Relaxed structures from a DFT study of In(NMe2)3 adsorbed on bare amorphous InGaZnO4

They can include metastable forms and reference structures, such as a clean host or a free molecule. Learned potentials proposed many of the starting structures, and made any amorphous part.

A slab (C6Ga12H24In13N3O51Zn12), relaxed in r2SCAN+rVV10 with the first 49 atoms held:
121
Lattice="10.829 0 0 0.3179 10.7511 0 0 0 35" pbc="T T F"
H 6.159 1.301 5.038
H 9.985 6.903 5
O 6.706 1.677 5.732
H 1.831 8.44 5.737
O 10.09 6.826 5.95
O 8.868 9.608 6.05
H 6.772 5.285 6.134
O 2.513 8.651 6.381
H 3.297 10.146 6.561
Zn 3.717 7.121 6.902
Zn 6.086 3.032 7.03
O 6.423 4.947 6.963
O 2.601 5.678 7.016
In 7.698 0.346 7.124
Zn 0.766 6.134 7.088
Ga 9.493 8.29 7.071
O 3.888 10.652 7.162
O 5.386 7.717 7.442
O 4.489 2.702 8.114
O 0.259 7.92 8.051
O 1.716 3.176 8.243
Zn 1.709 9.127 8.236
Ga 4.83 9.322 8.173
O 7.258 2.042 8.269
In 2.622 1.39 8.402
H 9.552 5.044 8.396
O 10.501 5.272 8.447
O 6.345 10.305 8.376
O 8.415 7.617 8.45
In 3.377 4.463 8.578
In 6.727 6.307 8.645
O 9.246 10.389 8.787
O 0.994 0.127 8.881
O 3.435 8.629 9.243
In 5.629 1.426 9.6
O 8.09 4.944 9.619
O 4.987 5.459 9.582
Ga 10.218 0.599 9.681
O 9.913 2.411 9.734
Zn 8.079 2.971 9.749
In 10.23 7.105 9.838
In 7.68 9.351 9.783
In 0.573 3.853 9.89
O 3.678 0.929 10.12
O 2.184 5.177 10.183
Zn 4.381 7.154 10.381
O 6.287 7.765 10.385
O 6.467 2.804 10.964
Zn 2.419 8.977 10.968
O 6.561 0.068 11.019
O 0.62 8.389 11.005
O 8.85 8.274 11.141
O 10.413 5.487 11.201
Zn 5.739 4.575 11.277
O 1.476 2.447 11.444
O 9.971 0.271 11.517
Ga 8.695 4.921 11.501
Ga 2.931 1.292 11.783
O 3.252 7.356 11.919
O 7.16 5.697 12.143
Ga 7.132 7.535 12.097
Ga 10.2 9.237 12.076
In 2.438 5.428 12.19
O 2.852 10.29 12.286
O 8.988 3.358 12.455
In 10.599 1.995 12.642
O 4.295 4.589 12.563
In 6.432 1.237 12.665
O 4.334 1.703 12.919
O 5.766 8.372 13.225
Zn 3.889 8.552 13.342
O 8.357 8.014 13.509
Ga 4.684 3.328 13.835
O 1.397 4.806 13.824
O 10.723 9.588 13.832
O 6.518 2.959 13.884
Zn 1.855 10.476 13.972
O 1.256 1.557 14.13
Ga 8.239 3.382 14.344
O 7.391 10.694 14.276
O 9.36 1.806 14.438
O 8.888 5.174 14.415
Ga 6.964 8.938 14.5
O 2.58 8.845 14.713
Ga 10.729 5.175 14.775
Zn 0.901 8.116 14.803
Zn 9.281 10.622 14.755
Ga 8.632 6.933 14.993
In 1.99 3.065 15.377
O 3.931 3.479 15.446
O 10.489 6.911 15.41
O 7.405 7.88 15.944
O 0.167 3.901 16.026
H 6.743 1.666 16.162
H 2.332 0.126 16.457
In 10.057 2.029 16.489
N 8.147 3.222 16.459
H 0.834 9.892 16.535
H 6.027 3.217 16.568
N 9.698 10.654 16.738
C 6.874 2.554 16.78
H 7.388 5.157 16.912
H 9.153 4.965 17.125
H 10.457 8.725 17.143
N 1.409 1.884 17.219
C 8.187 4.473 17.23
C 10.782 9.773 17.169
H 7.355 0.176 17.301
C 2.315 0.742 17.358
H 3.34 1.107 17.521
H 8.325 9.333 17.646
C 8.559 10.402 17.639
H 6.83 2.277 17.84
H 2.059 0.096 18.207
H 11.098 9.988 18.198
H 8.026 4.273 18.297
C 1.508 2.692 18.446
H 0.9 3.593 18.358
H 2.547 3.001 18.628
H 8.787 10.718 18.666
H 1.181 2.124 19.328

A slab (C6Ga12H24In13N3O51Zn12), relaxed in r2SCAN+rVV10 with the first 49 atoms held:
121
Lattice="10.829 0 0 0.3179 10.7511 0 0 0 35" pbc="T T F"
H 6.159 1.301 5.038
H 9.985 6.903 5
O 6.706 1.677 5.732
H 1.831 8.44 5.737
O 10.09 6.826 5.95
O 8.868 9.608 6.05
H 6.772 5.285 6.134
O 2.513 8.651 6.381
H 3.297 10.146 6.561
Zn 3.717 7.121 6.902
Zn 6.086 3.032 7.03
O 6.423 4.947 6.963
O 2.601 5.678 7.016
In 7.698 0.346 7.124
Zn 0.766 6.134 7.088
Ga 9.493 8.29 7.071
O 3.888 10.652 7.162
O 5.386 7.717 7.442
O 4.489 2.702 8.114
O 0.259 7.92 8.051
O 1.716 3.176 8.243
Zn 1.709 9.127 8.236
Ga 4.83 9.322 8.173
O 7.258 2.042 8.269
In 2.622 1.39 8.402
H 9.552 5.044 8.396
O 10.501 5.272 8.447
O 6.345 10.305 8.376
O 8.415 7.617 8.45
In 3.377 4.463 8.578
In 6.727 6.307 8.645
O 9.246 10.389 8.787
O 0.994 0.127 8.881
O 3.435 8.629 9.243
In 5.629 1.426 9.6
O 8.09 4.944 9.619
O 4.987 5.459 9.582
Ga 10.218 0.599 9.681
O 9.913 2.411 9.734
Zn 8.079 2.971 9.749
In 10.23 7.105 9.838
In 7.68 9.351 9.783
In 0.573 3.853 9.89
O 3.678 0.929 10.12
O 2.184 5.177 10.183
Zn 4.381 7.154 10.381
O 6.287 7.765 10.385
O 6.467 2.804 10.964
Zn 2.419 8.977 10.968
O 6.59 0.096 10.949
O 0.564 8.481 10.937
O 10.425 5.545 11.198
Zn 5.719 4.578 11.292
O 1.528 2.476 11.411
Ga 8.693 5.004 11.429
O 8.757 8.317 11.379
O 10.004 0.331 11.523
Ga 2.95 1.276 11.809
O 3.199 7.297 11.903
Ga 10.21 9.323 12.089
In 2.405 5.343 12.22
O 7.167 5.7 12.173
Ga 7.1 7.549 12.184
O 9.017 3.408 12.286
O 2.86 10.264 12.28
In 6.506 1.26 12.591
In 10.69 2.047 12.642
O 4.306 4.573 12.628
O 4.411 1.678 12.878
O 5.726 8.566 13.054
Zn 3.859 8.558 13.264
O 1.264 4.586 13.77
Ga 4.748 3.267 13.854
O 10.721 9.565 13.853
O 7.684 10.681 13.944
O 1.454 1.498 13.992
O 6.584 2.907 13.96
Ga 8.335 3.356 14.047
O 7.97 7.771 13.989
Zn 1.854 10.408 13.997
O 9.467 1.941 14.375
Ga 6.806 9.166 14.425
Zn 0.905 8.023 14.703
O 2.578 8.769 14.671
Zn 9.101 0.092 14.81
O 8.929 4.893 14.85
Ga 10.817 4.957 15.118
In 2.032 3.037 15.235
Ga 8.685 6.719 15.304
O 10.587 6.773 15.309
O 3.985 3.267 15.462
H 4.242 0.097 15.751
H 5.852 0.795 15.972
H 4.201 8.458 16.103
N 6.101 9.432 16.183
C 5.173 0.02 16.329
O 0.57 3.816 16.363
H 5.593 7.402 16.506
C 5.149 8.389 16.644
H 0.748 10.523 16.804
N 9.442 10.484 16.787
O 8.114 7.197 16.905
H 10.841 8.894 16.87
H 7.99 1.492 17.147
H 9.736 1.766 17.061
C 10.742 9.931 17.206
H 4.934 0.206 17.381
C 8.963 1.071 17.413
In 7.883 9.099 17.526
H 4.954 8.53 17.713
H 10.845 9.929 18.298
H 9.027 1.004 18.504
N 7.112 9.313 19.413
H 6.89 0.655 19.588
H 7.002 7.223 19.615
C 7.109 8.116 20.235
C 7.28 10.509 20.207
H 8.023 7.997 20.839
H 8.236 10.551 20.757
H 6.263 8.145 20.936
H 6.482 10.57 20.961
